Relaxed structures from a DFT study of these cases:
- an O vacancy with added H near the interface of amorphous HfO2 on monolayer WSe2
- an O vacancy near the interface of amorphous HfO2 on monolayer WSe2

They can include metastable forms and reference structures, such as a clean host or a free molecule. Learned potentials proposed many of the starting structures, and made any amorphous part.

A periodic cell (H9Hf50O103Se32W16, charge +3), relaxed in r2SCAN+rVV10:
210
Lattice="13.1978 0 0 0 11.4296 0 0 0 20.1295" pbc="T T T"
Se 8.652 0.631 1.515
Se 0.366 3.5 1.545
Se 6.977 3.5 1.508
Se 10.322 3.494 1.516
Se 5.281 6.37 1.536
Se 8.639 6.386 1.51
Se 10.304 9.226 1.543
Se 6.995 9.253 1.549
Se 1.997 0.621 1.576
Se 11.939 0.641 1.554
Se 5.31 0.67 1.575
Se 3.63 3.48 1.573
Se 11.957 6.342 1.567
Se 2.01 6.371 1.578
Se 0.372 9.212 1.559
Se 3.636 9.261 1.587
W 1.974 2.521 3.228
W 8.665 2.54 3.159
W 11.925 2.545 3.221
W 5.329 2.576 3.204
W 0.372 5.394 3.238
W 3.648 5.414 3.212
W 6.983 5.423 3.157
W 10.282 5.399 3.187
W 2.014 8.275 3.241
W 5.317 8.297 3.187
W 8.643 8.283 3.193
W 11.928 8.253 3.223
W 0.363 11.106 3.247
W 10.286 11.125 3.215
W 7 11.155 3.213
W 3.662 11.143 3.253
Se 3.608 3.494 4.835
Se 7.059 3.509 4.793
Se 5.333 6.378 4.816
Se 8.625 6.364 4.834
Se 2.001 0.631 4.919
Se 11.913 0.646 4.901
Se 5.354 0.699 4.912
Se 8.651 0.669 4.871
Se 0.345 3.499 4.907
Se 10.27 3.507 4.864
Se 11.906 6.347 4.893
Se 2.006 6.368 4.89
Se 0.359 9.201 4.913
Se 3.684 9.223 4.888
Se 6.983 9.231 4.857
Se 10.277 9.217 4.885
H 5.133 4.032 6.289
H 5.927 6.763 7.02
O 5.434 3.734 7.16
H 2.864 5.186 7.155
H 8.418 7.235 7.281
H 0.421 0.234 7.514
O 3.479 5.774 7.614
O 0.156 10.763 7.744
Hf 5.8 1.771 7.806
O 1.089 2.087 7.784
O 6.089 6.518 7.946
O 11.029 2.379 7.958
O 8.383 7.87 8.013
O 3.564 8.918 7.977
O 7.269 0.639 8.224
O 4.222 0.768 8.44
O 0.907 7.717 8.406
O 13.168 4.968 8.532
Hf 12.771 3.079 8.619
Hf 2.805 7.327 8.799
Hf 5.032 4.869 8.853
O 11.852 8.663 8.898
O 10.672 6.33 8.957
Hf 2.47 1.851 9.145
O 3.325 3.756 9.347
Hf 9.999 8.197 9.342
Hf 0.44 9.622 9.269
Hf 3.953 10.259 9.34
O 5.926 2.935 9.413
O 5.862 9.528 9.352
Hf 12.681 6.643 9.483
Hf 6.817 7.73 9.49
Hf 10.1 2.025 9.614
O 8.829 3.735 9.557
O 2.065 11.332 9.677
Hf 7.796 11.143 9.919
O 9.85 11.272 9.892
O 4.37 6.594 9.984
O 8.29 9.193 10.007
O 6.479 5.389 10.247
O 0.879 2.827 10.259
O 2.406 8.949 10.259
O 11.846 1.292 10.415
O 11.333 3.617 10.411
O 1.735 6.2 10.497
Hf 9.902 5.178 10.565
O 8.814 6.987 10.745
O 8.283 1.521 10.79
Hf 7.253 3.378 10.952
O 0.011 8.067 11.016
O 13.125 10.628 11.013
Hf 2.224 4.342 11.057
O 3.058 1.808 11.182
O 11.599 6.129 11.31
O 10.553 8.949 11.252
O 4.205 10.72 11.401
Hf 11.198 11.032 11.533
O 6.418 7.899 11.566
O 7.049 10.542 11.725
Hf 1.797 11.283 11.799
Hf 12.617 2.654 11.909
Hf 5.251 6.14 11.886
Hf 1.812 7.808 11.97
O 8.801 4.337 12.054
O 6.325 1.897 12.207
O 3.735 4.819 12.22
Hf 8.493 8.72 12.155
O 0.826 4.225 12.435
O 3.843 7.862 12.402
Hf 4.45 1.284 12.499
O 6.257 4.433 12.566
Hf 11.763 7.676 12.618
Hf 5.283 9.396 12.649
O 0.763 1.306 12.759
O 11.234 1.254 12.81
O 9.36 10.662 12.915
O 1.514 9.603 12.964
Hf 7.651 0.506 13.212
O 2.988 0.254 13.449
O 11.786 3.729 13.429
O 0.535 7.082 13.395
O 9.826 8.079 13.548
O 11.953 9.653 13.475
O 8.545 2.259 13.733
O 7.14 8.943 13.738
O 5.606 11.335 13.658
O 3.75 2.615 13.913
Hf 7.858 4.268 13.901
O 5.252 6.381 13.997
O 8.022 6.271 14.079
O 11.509 6.259 14.147
Hf 0.059 5.113 14.232
Hf 10.506 2.431 14.322
Hf 4.382 4.449 14.441
Hf 1.966 1.688 14.536
O 2.71 5.612 14.565
O 4.724 9.044 14.639
Hf 0.483 9.697 14.785
O 0.715 3.216 14.918
Hf 10.294 10.028 14.857
O 6.306 3.947 15.118
O 9.59 4.26 15.121
Hf 6.645 7.546 15.14
O 7.677 11.336 15.148
Hf 9.793 6.489 15.194
O 10.179 0.663 15.322
Hf 3.407 7.337 15.261
O 1.336 11.359 15.426
Hf 5.597 10.74 15.62
O 1.8 8.533 15.712
O 12.066 10.386 15.858
O 10.244 8.328 15.986
O 11.495 2.594 16.135
O 13.092 5.239 16.254
O 5.132 7.04 16.357
O 2.376 2.109 16.499
O 4.26 4.032 16.517
O 7.975 6.843 16.456
O 6.617 9.311 16.611
O 6.06 1.133 16.673
O 8.154 2.809 16.886
O 4.001 11.066 16.858
Hf 8.346 0.736 16.97
Hf 0.206 3.255 16.975
Hf 11.432 0.535 17.142
Hf 6.231 3.41 17.1
O 10.21 5.774 17.095
O 2.861 6.653 17.059
O 9.714 10.539 17.09
O 12.667 7.953 17.228
Hf 10.078 3.69 17.315
Hf 1.972 0.176 17.459
O 0.115 1.193 17.585
Hf 1.532 7.992 17.864
Hf 10.795 8.794 17.915
O 9.991 1.615 18.02
Hf 3.237 3.159 18.102
O 6.458 5.153 18.052
Hf 12.299 6.074 18.14
Hf 4.695 6.501 18.218
O 11.872 4.016 18.256
O 1.376 9.96 18.303
O 1.423 3.758 18.414
Hf 8.171 6.431 18.365
O 7.339 0.01 18.544
Hf 5.089 0.533 18.466
O 8.796 8.398 18.616
Hf 7.007 9.406 18.599
O 5.237 2.616 18.679
O 11.799 10.471 18.651
O 3.126 1.165 18.82
H 12.755 10.344 18.83
O 8.976 4.546 18.946
O 6.41 7.474 18.915
O 3.545 8.088 18.905
O 0.802 6.574 19.007
O 3.593 5.019 19.133
O 10.993 7.214 19.1
H 2.669 5.331 19.248
H 4.009 8.921 19.169
O 5.216 10.121 19.197
H 8.442 3.975 19.517

A periodic cell (H9Hf50O103Se32W16, charge +3), relaxed in r2SCAN+rVV10:
210
Lattice="13.1978 0 0 0 11.4296 0 0 0 20.1295" pbc="T T T"
Se 8.69 0.667 1.531
Se 7.008 3.526 1.528
Se 10.361 3.524 1.543
Se 8.676 6.409 1.523
Se 2.039 0.664 1.606
Se 5.346 0.701 1.592
Se 11.982 0.676 1.576
Se 0.416 3.53 1.581
Se 3.675 3.508 1.601
Se 2.051 6.393 1.606
Se 5.312 6.387 1.558
Se 11.998 6.372 1.588
Se 0.413 9.244 1.581
Se 3.671 9.284 1.6
Se 7.032 9.275 1.555
Se 10.343 9.257 1.558
W 5.366 2.609 3.235
W 8.692 2.576 3.181
W 11.967 2.576 3.246
W 3.688 5.426 3.246
W 7.02 5.446 3.175
W 10.32 5.433 3.207
W 5.355 8.322 3.198
W 8.68 8.309 3.203
W 11.966 8.285 3.241
W 7.041 11.179 3.22
W 10.322 11.157 3.23
W 2.036 2.562 3.27
W 0.408 5.427 3.264
W 2.055 8.303 3.26
W 0.404 11.139 3.269
W 3.7 11.165 3.268
Se 7.077 3.55 4.827
Se 5.373 6.403 4.829
Se 8.659 6.395 4.85
Se 2.05 0.659 4.943
Se 5.394 0.711 4.917
Se 8.683 0.699 4.885
Se 11.949 0.675 4.919
Se 0.39 3.533 4.935
Se 3.686 3.523 4.903
Se 10.301 3.54 4.881
Se 2.045 6.397 4.912
Se 11.94 6.382 4.915
Se 0.4 9.231 4.93
Se 3.727 9.247 4.904
Se 10.31 9.248 4.898
Se 7.02 9.257 4.866
H 6.051 6.583 6.949
H 2.867 5.242 7.109
O 5.545 3.623 7.192
H 8.298 7.229 7.323
H 0.317 0.207 7.511
O 3.464 5.787 7.64
Hf 5.767 1.763 7.795
O 1.003 2.069 7.761
O 0.055 10.743 7.772
O 6.113 6.444 7.911
O 10.936 2.371 7.976
O 3.591 8.939 7.992
O 8.278 7.847 8.069
O 7.355 0.736 8.22
O 4.103 0.771 8.36
O 0.893 7.713 8.413
H 8.651 4.049 8.484
O 13.101 4.949 8.529
Hf 12.707 3.059 8.604
Hf 5.038 4.742 8.7
Hf 2.819 7.346 8.809
O 11.773 8.578 8.898
O 10.584 6.251 8.991
Hf 2.424 1.869 9.091
O 5.869 9.797 9.248
O 3.257 3.764 9.289
Hf 0.364 9.588 9.276
Hf 3.852 10.339 9.32
O 8.763 3.8 9.412
Hf 12.635 6.639 9.445
Hf 6.527 7.923 9.365
Hf 9.906 8.128 9.395
O 5.779 2.742 9.543
Hf 10.084 1.915 9.643
O 1.995 11.358 9.668
O 4.56 6.895 9.892
Hf 7.741 11.143 9.893
O 9.809 11.235 9.93
O 8.214 9.153 10.027
O 0.818 2.828 10.235
O 6.346 5.201 10.247
O 2.335 8.99 10.256
O 11.83 1.242 10.399
O 11.249 3.553 10.441
O 1.843 6.209 10.482
O 8.25 1.562 10.745
Hf 9.956 5.196 10.685
Hf 7.079 3.329 10.994
Hf 2.214 4.313 11.032
O 8.97 6.972 10.966
O 13.188 8.028 10.998
O 13.088 10.589 11.029
O 3.029 1.833 11.148
O 11.661 6.081 11.314
O 10.546 8.958 11.26
O 4.183 10.722 11.374
O 6.41 7.928 11.483
Hf 11.173 10.998 11.57
O 7.02 10.567 11.729
Hf 5.249 6.155 11.822
Hf 1.754 11.267 11.783
Hf 12.599 2.638 11.899
O 8.735 4.213 11.965
Hf 1.798 7.804 11.959
O 3.74 4.851 12.138
Hf 8.468 8.715 12.16
O 6.307 1.886 12.287
O 0.808 4.219 12.414
O 3.826 7.868 12.375
Hf 4.415 1.266 12.463
O 6.201 4.418 12.621
Hf 11.743 7.686 12.621
O 0.737 1.292 12.745
Hf 5.258 9.394 12.657
O 11.22 1.246 12.807
O 9.343 10.657 12.931
O 1.502 9.594 12.961
Hf 7.634 0.479 13.246
O 2.965 0.257 13.42
O 11.754 3.724 13.404
O 0.516 7.073 13.385
O 11.953 9.643 13.472
O 9.815 8.123 13.594
O 7.097 8.92 13.714
O 5.569 11.315 13.67
O 8.542 2.23 13.757
O 3.735 2.628 13.864
Hf 7.875 4.247 13.883
O 5.273 6.406 13.936
O 8.041 6.253 14.046
O 11.472 6.247 14.107
Hf 0.019 5.099 14.204
Hf 10.499 2.407 14.332
Hf 4.444 4.444 14.389
Hf 1.96 1.698 14.518
O 2.763 5.587 14.533
O 4.698 9.029 14.644
Hf 0.487 9.693 14.789
O 0.688 3.205 14.891
Hf 10.285 9.998 14.881
O 6.354 3.969 15.129
O 9.592 4.249 15.105
Hf 6.639 7.521 15.128
Hf 9.782 6.479 15.206
O 7.666 11.292 15.164
O 10.172 0.643 15.33
Hf 3.403 7.314 15.25
O 1.341 11.358 15.412
Hf 5.581 10.717 15.633
O 1.792 8.512 15.704
O 12.069 10.374 15.856
O 10.268 8.298 16.016
O 11.488 2.578 16.137
O 13.064 5.232 16.225
O 5.133 6.969 16.326
O 7.973 6.826 16.44
O 2.369 2.108 16.473
O 4.287 3.995 16.479
O 6.596 9.276 16.613
O 6.062 1.115 16.678
O 8.165 2.786 16.884
O 3.994 11.058 16.863
Hf 8.349 0.717 16.977
Hf 0.205 3.248 16.957
Hf 11.436 0.519 17.146
Hf 6.244 3.4 17.102
O 10.183 5.749 17.103
O 2.862 6.641 17.052
O 9.718 10.515 17.09
O 12.672 7.941 17.244
Hf 10.079 3.669 17.333
Hf 1.973 0.176 17.449
O 0.116 1.191 17.575
Hf 1.54 7.984 17.864
Hf 10.8 8.777 17.941
O 9.995 1.592 18.029
O 6.469 5.142 18.049
Hf 3.247 3.16 18.07
Hf 12.312 6.062 18.144
Hf 4.702 6.492 18.211
O 11.88 4.003 18.25
O 1.379 9.956 18.286
O 1.435 3.776 18.371
Hf 8.183 6.411 18.359
Hf 5.091 0.532 18.475
O 7.346 11.422 18.546
O 8.797 8.379 18.613
Hf 7.004 9.389 18.606
O 5.24 2.614 18.674
O 11.807 10.463 18.655
O 3.125 1.175 18.801
H 12.763 10.339 18.837
O 6.412 7.458 18.906
O 3.554 8.085 18.886
O 8.977 4.524 18.959
O 0.814 6.56 19.005
O 3.61 5.006 19.121
O 10.993 7.18 19.102
H 4.013 8.914 19.17
O 5.217 10.116 19.195
H 2.688 5.318 19.253
H 8.454 3.968 19.554

A periodic cell (H9Hf50O103Se32W16, charge +3), relaxed in r2SCAN+rVV10:
210
Lattice="13.1978 0 0 0 11.4296 0 0 0 20.1295" pbc="T T T"
Se 8.69 0.677 1.53
Se 7.012 3.532 1.528
Se 10.363 3.532 1.543
Se 8.679 6.414 1.524
Se 2.046 0.671 1.602
Se 5.351 0.707 1.59
Se 11.984 0.686 1.575
Se 0.419 3.539 1.583
Se 3.681 3.515 1.601
Se 2.054 6.399 1.606
Se 5.316 6.392 1.556
Se 12.002 6.377 1.588
Se 0.419 9.249 1.579
Se 3.677 9.289 1.597
Se 7.035 9.282 1.554
Se 10.345 9.261 1.554
W 5.371 2.613 3.236
W 8.694 2.584 3.184
W 11.969 2.588 3.248
W 3.692 5.434 3.245
W 10.324 5.439 3.208
W 7.023 5.451 3.175
W 5.359 8.327 3.197
W 8.682 8.315 3.202
W 11.967 8.29 3.238
W 7.043 11.185 3.22
W 10.321 11.162 3.224
W 2.041 2.569 3.267
W 0.412 5.434 3.268
W 2.063 8.31 3.26
W 0.411 11.147 3.262
W 3.708 11.172 3.267
Se 7.076 3.557 4.833
Se 5.378 6.409 4.83
Se 8.661 6.401 4.849
Se 2.057 0.665 4.938
Se 5.399 0.718 4.92
Se 8.685 0.704 4.884
Se 11.949 0.68 4.907
Se 0.396 3.537 4.939
Se 3.691 3.53 4.902
Se 10.303 3.549 4.885
Se 2.051 6.405 4.913
Se 11.942 6.389 4.916
Se 0.404 9.238 4.922
Se 3.736 9.255 4.903
Se 7.024 9.263 4.865
Se 10.311 9.254 4.894
H 2.94 5.246 7.047
H 6.083 6.572 6.951
O 5.518 3.623 7.208
H 12.511 10.733 7.217
H 8.326 7.237 7.314
O 3.484 5.777 7.644
H 0.511 0.834 7.715
O 0.875 1.821 7.824
Hf 5.796 1.802 7.857
O 10.942 2.352 7.942
O 6.138 6.433 7.912
O 0.023 10.889 7.851
O 8.29 7.881 8.037
O 3.55 8.941 7.978
O 7.411 0.804 8.282
O 4.13 0.774 8.408
O 0.892 7.722 8.415
O 13.115 4.947 8.495
Hf 12.624 3.087 8.658
Hf 5.063 4.755 8.729
Hf 2.818 7.331 8.798
O 10.601 6.302 8.927
O 11.789 8.643 8.868
Hf 2.454 1.845 9.154
O 5.868 9.731 9.246
O 3.243 3.739 9.277
Hf 0.39 9.57 9.348
Hf 3.88 10.309 9.321
Hf 12.609 6.635 9.422
Hf 6.587 7.86 9.39
Hf 9.917 8.159 9.364
Hf 9.978 1.974 9.587
O 5.785 2.783 9.59
O 8.761 3.685 9.588
O 1.98 11.317 9.647
O 4.545 6.853 9.89
Hf 7.742 11.126 9.913
O 9.794 11.234 9.866
O 8.215 9.154 10.026
O 0.834 2.823 10.215
O 11.306 3.6 10.347
O 6.393 5.244 10.253
O 2.35 8.975 10.265
O 11.746 1.287 10.411
O 1.826 6.216 10.474
Hf 9.867 5.152 10.574
O 8.259 1.459 10.908
O 8.911 6.967 10.862
Hf 7.181 3.349 10.992
Hf 2.197 4.337 11.019
O 13.19 8.056 10.962
O 13.07 10.623 11.037
O 3.029 1.767 11.129
O 10.538 8.958 11.241
O 11.615 6.106 11.256
O 4.177 10.707 11.376
O 6.404 7.911 11.504
Hf 11.128 11.027 11.532
O 6.997 10.533 11.734
Hf 5.259 6.137 11.834
Hf 1.764 11.257 11.795
Hf 12.587 2.626 11.896
Hf 1.803 7.799 11.963
O 8.783 4.312 12.065
O 3.743 4.827 12.117
Hf 8.461 8.692 12.148
O 6.296 1.916 12.309
O 0.802 4.214 12.398
O 3.817 7.856 12.388
Hf 4.431 1.258 12.475
O 6.234 4.44 12.619
Hf 11.723 7.662 12.593
O 0.757 1.309 12.723
Hf 5.263 9.384 12.658
O 11.252 1.225 12.837
O 9.347 10.656 12.902
O 1.486 9.586 12.96
Hf 7.634 0.507 13.194
O 0.505 7.042 13.341
O 2.964 0.249 13.424
O 11.747 3.722 13.382
O 11.946 9.608 13.488
O 9.812 8.093 13.558
O 7.105 8.913 13.719
O 5.569 11.317 13.655
O 8.549 2.247 13.765
O 3.722 2.624 13.851
Hf 7.876 4.258 13.915
O 5.259 6.399 13.952
O 11.473 6.243 14.106
O 8.03 6.266 14.079
Hf 0.015 5.094 14.193
Hf 10.501 2.41 14.33
Hf 4.429 4.436 14.394
Hf 1.951 1.693 14.515
O 2.752 5.586 14.523
O 4.705 9.032 14.643
Hf 0.463 9.682 14.795
O 0.675 3.196 14.88
Hf 10.284 10.01 14.856
O 6.327 3.965 15.135
O 9.602 4.257 15.134
Hf 6.641 7.525 15.137
O 7.665 11.316 15.134
Hf 9.786 6.486 15.205
Hf 3.411 7.311 15.24
O 10.162 0.648 15.331
O 1.324 11.355 15.402
Hf 5.594 10.727 15.618
O 1.792 8.502 15.683
O 12.053 10.384 15.858
O 10.242 8.319 15.993
O 11.486 2.581 16.134
O 13.071 5.231 16.215
O 5.133 6.987 16.337
O 2.358 2.111 16.468
O 4.267 3.997 16.481
O 7.969 6.823 16.457
O 6.61 9.29 16.605
O 6.058 1.124 16.665
O 3.996 11.063 16.849
O 8.153 2.802 16.882
Hf 8.342 0.729 16.954
Hf 0.199 3.25 16.951
O 2.862 6.64 17.044
Hf 11.423 0.527 17.148
Hf 6.232 3.404 17.105
O 10.202 5.776 17.11
O 9.705 10.527 17.099
O 12.668 7.946 17.204
Hf 10.074 3.685 17.321
Hf 1.965 0.176 17.437
O 0.11 1.191 17.573
Hf 1.536 7.984 17.844
Hf 10.795 8.786 17.922
O 9.985 1.611 18.02
Hf 3.236 3.159 18.072
O 6.447 5.145 18.062
Hf 12.305 6.072 18.127
O 11.877 4.013 18.241
Hf 4.69 6.499 18.214
O 1.37 9.955 18.268
O 1.424 3.769 18.377
Hf 8.159 6.418 18.369
O 7.337 0.005 18.532
Hf 5.084 0.53 18.459
O 8.799 8.378 18.619
Hf 7.013 9.403 18.596
O 5.228 2.61 18.674
O 11.802 10.465 18.652
O 3.115 1.169 18.794
H 12.759 10.337 18.826
O 6.403 7.473 18.908
O 3.541 8.093 18.884
O 8.972 4.537 18.952
O 0.81 6.568 18.989
O 3.594 5.01 19.12
O 11.027 7.218 19.11
H 2.671 5.321 19.24
H 4.006 8.922 19.16
O 5.22 10.119 19.19
H 8.45 3.968 19.536

A periodic cell (H9Hf50O103Se32W16, charge +3), relaxed in r2SCAN+rVV10:
210
Lattice="13.1978 0 0 0 11.4296 0 0 0 20.1295" pbc="T T T"
Se 8.646 0.697 1.526
Se 6.964 3.556 1.516
Se 10.316 3.552 1.532
Se 8.625 6.439 1.517
Se 10.301 9.29 1.545
Se 2.005 0.694 1.607
Se 5.305 0.732 1.596
Se 11.946 0.702 1.564
Se 3.638 3.535 1.605
Se 0.381 3.557 1.57
Se 2.015 6.423 1.601
Se 5.263 6.417 1.559
Se 11.949 6.409 1.557
Se 0.38 9.276 1.573
Se 3.629 9.317 1.61
Se 6.981 9.31 1.563
W 5.331 2.639 3.238
W 8.644 2.607 3.171
W 11.931 2.603 3.232
W 0.363 5.459 3.246
W 3.646 5.455 3.248
W 6.974 5.474 3.168
W 10.279 5.469 3.189
W 5.311 8.349 3.204
W 8.639 8.343 3.195
W 11.924 8.317 3.225
W 6.999 11.211 3.222
W 10.284 11.188 3.22
W 1.997 2.593 3.27
W 2.014 8.33 3.26
W 0.366 11.168 3.264
W 3.663 11.196 3.275
Se 7.037 3.585 4.824
Se 5.333 6.43 4.834
Se 8.619 6.427 4.836
Se 2.008 0.69 4.941
Se 5.36 0.743 4.922
Se 8.645 0.731 4.878
Se 11.911 0.704 4.91
Se 0.346 3.566 4.926
Se 3.65 3.552 4.908
Se 10.262 3.573 4.857
Se 1.997 6.421 4.911
Se 11.898 6.415 4.895
Se 0.354 9.257 4.92
Se 3.683 9.276 4.91
Se 6.982 9.287 4.865
Se 10.271 9.278 4.886
H 6.106 6.61 6.962
H 2.993 5.24 7.052
O 5.554 3.587 7.198
H 8.32 7.311 7.279
H 10.242 2.853 7.393
H 0.51 0.152 7.496
O 3.546 5.787 7.625
O 0.219 10.681 7.695
O 1.098 2.041 7.765
Hf 5.842 1.76 7.851
O 6.206 6.433 7.913
O 10.787 2.387 8.042
O 8.303 7.941 8.015
O 3.594 8.939 7.987
O 7.409 0.693 8.283
O 4.182 0.759 8.392
O 0.915 7.648 8.412
Hf 12.765 2.916 8.632
O 13.068 4.856 8.609
Hf 5.125 4.748 8.706
Hf 2.858 7.326 8.797
O 10.576 6.26 8.914
O 11.797 8.586 8.859
Hf 2.525 1.883 9.111
Hf 0.392 9.548 9.24
O 3.367 3.783 9.32
Hf 9.928 8.123 9.34
O 5.887 9.712 9.291
Hf 3.897 10.313 9.338
Hf 12.607 6.589 9.418
Hf 6.617 7.862 9.411
O 5.85 2.743 9.576
O 8.792 3.62 9.633
O 2.047 11.382 9.678
O 4.605 6.861 9.894
Hf 7.803 11.131 9.947
O 12.123 1.49 10.024
Hf 10.098 2.003 10.019
O 8.271 9.179 10.034
O 9.914 11.283 10.017
O 0.961 2.922 10.219
O 2.353 8.987 10.236
O 6.412 5.218 10.27
O 1.938 6.227 10.488
O 11.26 3.666 10.563
Hf 9.822 5.155 10.577
O 8.838 6.963 10.819
O 8.264 1.443 10.979
Hf 7.165 3.339 11.011
Hf 2.304 4.354 11.035
O 0.015 7.987 10.973
O 13.061 10.615 10.953
O 3.057 1.831 11.169
O 11.558 6.131 11.249
O 10.546 8.899 11.233
O 4.204 10.709 11.399
O 6.437 7.908 11.537
Hf 11.176 10.866 11.611
Hf 12.705 2.727 11.804
O 7.009 10.509 11.751
Hf 1.739 11.297 11.763
Hf 5.285 6.146 11.86
Hf 1.837 7.816 11.938
O 8.78 4.285 12.1
Hf 8.459 8.661 12.149
O 3.777 4.849 12.226
O 10.948 1.451 12.264
O 6.299 1.92 12.343
O 0.875 4.283 12.408
O 3.856 7.854 12.374
Hf 4.427 1.257 12.492
O 6.237 4.446 12.63
Hf 11.788 7.612 12.577
Hf 5.273 9.378 12.681
O 0.649 1.272 12.752
O 1.506 9.613 12.903
O 9.34 10.579 12.908
Hf 7.632 0.483 13.212
O 2.936 0.263 13.409
O 11.905 3.664 13.426
O 0.554 7.14 13.399
O 11.944 9.669 13.384
O 9.852 8.017 13.523
O 5.582 11.306 13.682
O 8.547 2.193 13.796
O 7.123 8.866 13.773
O 3.726 2.614 13.894
Hf 7.836 4.187 13.938
O 5.252 6.395 14.022
O 11.572 6.192 14.098
Hf 10.544 2.416 14.174
O 8.011 6.201 14.153
Hf 0.172 5.121 14.269
Hf 4.395 4.446 14.42
Hf 1.957 1.673 14.545
O 2.683 5.61 14.562
O 4.667 9.042 14.662
Hf 0.499 9.644 14.742
Hf 10.28 9.927 14.796
O 10.644 0.542 14.926
O 0.772 3.233 14.941
O 9.592 4.157 15.054
Hf 9.847 6.412 15.139
O 6.283 3.922 15.158
Hf 6.692 7.487 15.218
O 7.718 11.34 15.157
Hf 3.408 7.319 15.303
O 1.311 11.314 15.398
Hf 5.582 10.71 15.639
O 1.738 8.459 15.736
O 12.089 10.117 15.884
O 11.494 2.578 16.047
O 10.22 8.24 15.972
O 13.163 5.247 16.302
O 5.149 7.028 16.408
O 2.438 2.035 16.472
O 4.243 4.05 16.524
O 8.074 6.8 16.555
O 6.04 1.073 16.698
O 6.602 9.3 16.651
O 10.487 5.594 16.846
O 9.718 10.568 16.841
Hf 11.469 0.493 16.925
O 8.109 2.784 16.943
O 3.976 11.016 16.858
Hf 8.264 0.7 17.032
Hf 0.172 3.239 16.988
O 2.871 6.635 17.095
Hf 6.212 3.461 17.158
Hf 10.067 3.624 17.219
Hf 1.962 0.112 17.444
O 12.578 7.917 17.429
O 0.113 1.148 17.492
O 10.008 1.518 17.849
Hf 10.726 8.817 17.849
Hf 1.492 7.909 17.924
Hf 3.218 3.132 18.081
O 6.454 5.153 18.127
Hf 12.194 6 18.142
O 11.852 3.921 18.253
Hf 4.719 6.46 18.271
O 1.381 9.897 18.301
O 1.401 3.668 18.429
Hf 5.035 0.531 18.476
Hf 8.313 6.566 18.49
O 7.312 0.009 18.616
O 8.764 8.632 18.642
O 11.701 10.51 18.58
O 5.199 2.602 18.685
Hf 6.897 9.407 18.667
O 3.084 1.134 18.811
H 12.64 10.38 18.815
O 9.041 4.594 18.853
O 10.542 7.014 18.864
O 0.737 6.472 19.031
O 6.452 7.462 18.989
O 3.512 8.016 18.98
O 3.565 4.987 19.135
O 5.124 10.143 19.244
H 2.644 5.304 19.256
H 3.918 8.868 19.254
H 8.45 4.037 19.378
